Relaxed point defects in FeCo6 (C2/m)

Each is one defect in a periodic cell, named by the atoms that it adds and removes. Nearby atoms may have rearranged, and its site needn't be the most stable one. Unless it was free, the lattice is the bulk crystal's, which may come from another functional.

One Fe vacancy (Co66Fe10, net moment 154.7 μB), relaxed in r2SCAN:
76
Lattice="7.947 -3.9687 4.6613 -8.9106 0 4.6135 -4.2144 -9.9217 -0.0119" pbc="T T T"
Co -1.883 -5.956 0.657
Co -1.866 -1.967 0.656
Co -3.751 -7.979 1.291
Co -3.744 -3.979 1.316
Co 0.465 -1.948 1.308
Co -5.586 -9.923 1.903
Co -5.628 -5.96 1.949
Co -1.424 -7.947 1.956
Co -1.413 -3.966 1.961
Co 2.794 -1.977 1.973
Co -3.288 -9.923 2.644
Co -7.497 -7.936 2.643
Co -3.29 -5.984 2.642
Co 0.929 -7.939 2.669
Co 0.932 -3.941 2.664
Co -3.285 -1.989 2.65
Co -9.397 -9.922 3.286
Co -0.953 -9.921 3.309
Co -5.164 -7.95 3.284
Co 3.261 -7.941 3.319
Co -0.954 -5.951 3.305
Co -5.167 -3.977 3.294
Co 3.285 -3.966 3.333
Co -0.95 -1.978 3.295
Co -7.009 -9.925 3.924
Co -2.81 -11.903 3.973
Co 1.4 -9.925 3.975
Co -2.812 -7.942 3.967
Co -7.026 -5.952 3.953
Co 1.401 -5.943 3.977
Co -2.817 -3.977 3.956
Co 5.666 -3.966 4.004
Co -7.044 -1.967 3.958
Fe -0.482 -11.904 4.643
Fe -4.695 -9.924 4.629
Fe 3.73 -9.941 4.647
Fe -8.909 -7.938 4.61
Fe -0.483 -7.931 4.638
Fe -4.695 -5.959 4.625
Fe -0.483 -3.966 4.634
Fe -8.908 -3.95 4.616
Fe -4.696 -1.986 4.62
Fe 3.731 -5.953 4.653
Co 1.866 -11.924 5.305
Co -10.844 -9.924 5.259
Co -2.361 -9.913 5.307
Co -6.579 -7.947 5.285
Co 1.848 -7.938 5.309
Co -2.366 -5.948 5.296
Co -6.578 -3.965 5.287
Co 1.831 -3.965 5.339
Co -2.368 -1.988 5.29
Co -8.463 -9.924 5.93
Co -8.439 -5.949 5.944
Co -4.228 -11.913 5.968
Co -0.011 -9.913 5.969
Co -4.224 -7.94 5.958
Co -0.014 -5.94 5.979
Co -4.225 -3.969 5.954
Co 4.219 -3.969 5.977
Co -1.893 -11.901 6.613
Co -6.11 -9.95 6.599
Co -1.888 -7.906 6.621
Co -6.107 -5.951 6.593
Co 2.319 -5.954 6.62
Co -1.89 -3.968 6.619
Co -7.971 -11.914 7.29
Co -3.765 -9.924 7.302
Co 0.45 -7.93 7.314
Co -3.754 -5.943 7.307
Co 0.408 -3.967 7.36
Co -1.434 -9.911 7.947
Co -5.643 -11.942 7.955
Co -1.427 -5.912 7.972
Co -3.312 -11.924 8.607
Co -3.295 -7.934 8.606

One Co vacancy (Co65Fe11, net moment 155.6 μB), relaxed in r2SCAN:
76
Lattice="7.947 -3.9687 4.6613 -8.9106 0 4.6135 -4.2144 -9.9217 -0.0119" pbc="T T T"
Co -1.89 -5.973 0.668
Co -1.881 -1.984 0.662
Co -3.74 -7.946 1.322
Co -3.75 -3.968 1.313
Co 0.48 -1.975 1.342
Co -5.608 -9.92 1.964
Co -1.407 -7.973 1.997
Co -5.625 -5.95 1.956
Co -1.416 -3.976 1.967
Co 2.812 -1.946 2.013
Co -3.226 -9.92 2.67
Co -7.501 -7.936 2.652
Co 0.933 -7.944 2.662
Co -3.285 -5.955 2.659
Co 0.932 -3.968 2.674
Co -3.289 -1.974 2.656
Co -9.379 -9.921 3.282
Co -5.169 -7.936 3.297
Co 3.263 -7.935 3.319
Co -0.955 -5.971 3.306
Co -5.169 -3.962 3.298
Co 3.265 -3.951 3.323
Co -0.956 -1.986 3.306
Co -2.822 -11.898 3.959
Co -7.036 -9.919 3.973
Co 1.374 -9.923 3.967
Co -2.825 -7.946 3.959
Co 1.399 -5.959 3.976
Co -7.027 -5.947 3.961
Co -2.816 -3.968 3.965
Co 5.616 -3.961 3.991
Co -7.027 -1.981 3.956
Fe -0.501 -11.82 4.585
Fe -4.681 -9.923 4.618
Fe 3.717 -9.924 4.642
Fe -0.504 -8.025 4.581
Fe -8.915 -7.944 4.629
Fe -4.698 -5.947 4.629
Fe -8.91 -3.969 4.619
Fe -0.482 -3.978 4.636
Fe -4.698 -1.973 4.639
Fe -8.91 -0.002 4.613
Fe 3.734 -5.947 4.651
Co 1.839 -11.899 5.307
Co -10.785 -9.922 5.282
Co -2.344 -9.923 5.289
Co -6.577 -7.932 5.288
Co 1.835 -7.944 5.302
Co -2.364 -5.962 5.292
Co 1.853 -3.964 5.304
Co -6.577 -3.946 5.298
Co -2.363 -1.986 5.295
Co -8.443 -5.955 5.947
Co -0.017 -5.984 5.947
Co -4.223 -11.907 5.952
Co -8.456 -9.921 5.979
Co -0.007 -9.921 5.981
Co -4.223 -7.94 5.956
Co -4.225 -3.964 5.96
Co 4.208 -3.94 5.968
Co -1.886 -11.904 6.593
Co -6.116 -9.921 6.595
Co -1.887 -7.945 6.593
Co 2.317 -5.951 6.612
Co -6.107 -5.941 6.596
Co -1.892 -3.977 6.601
Co -7.977 -11.898 7.277
Co -3.761 -9.925 7.288
Co 0.448 -7.936 7.311
Co -3.763 -5.952 7.298
Co 0.447 -3.979 7.299
Co -5.648 -11.91 7.931
Co -1.431 -5.957 7.943
Co -1.438 -9.924 7.953
Co -3.293 -11.915 8.599
Co -3.291 -7.942 8.602
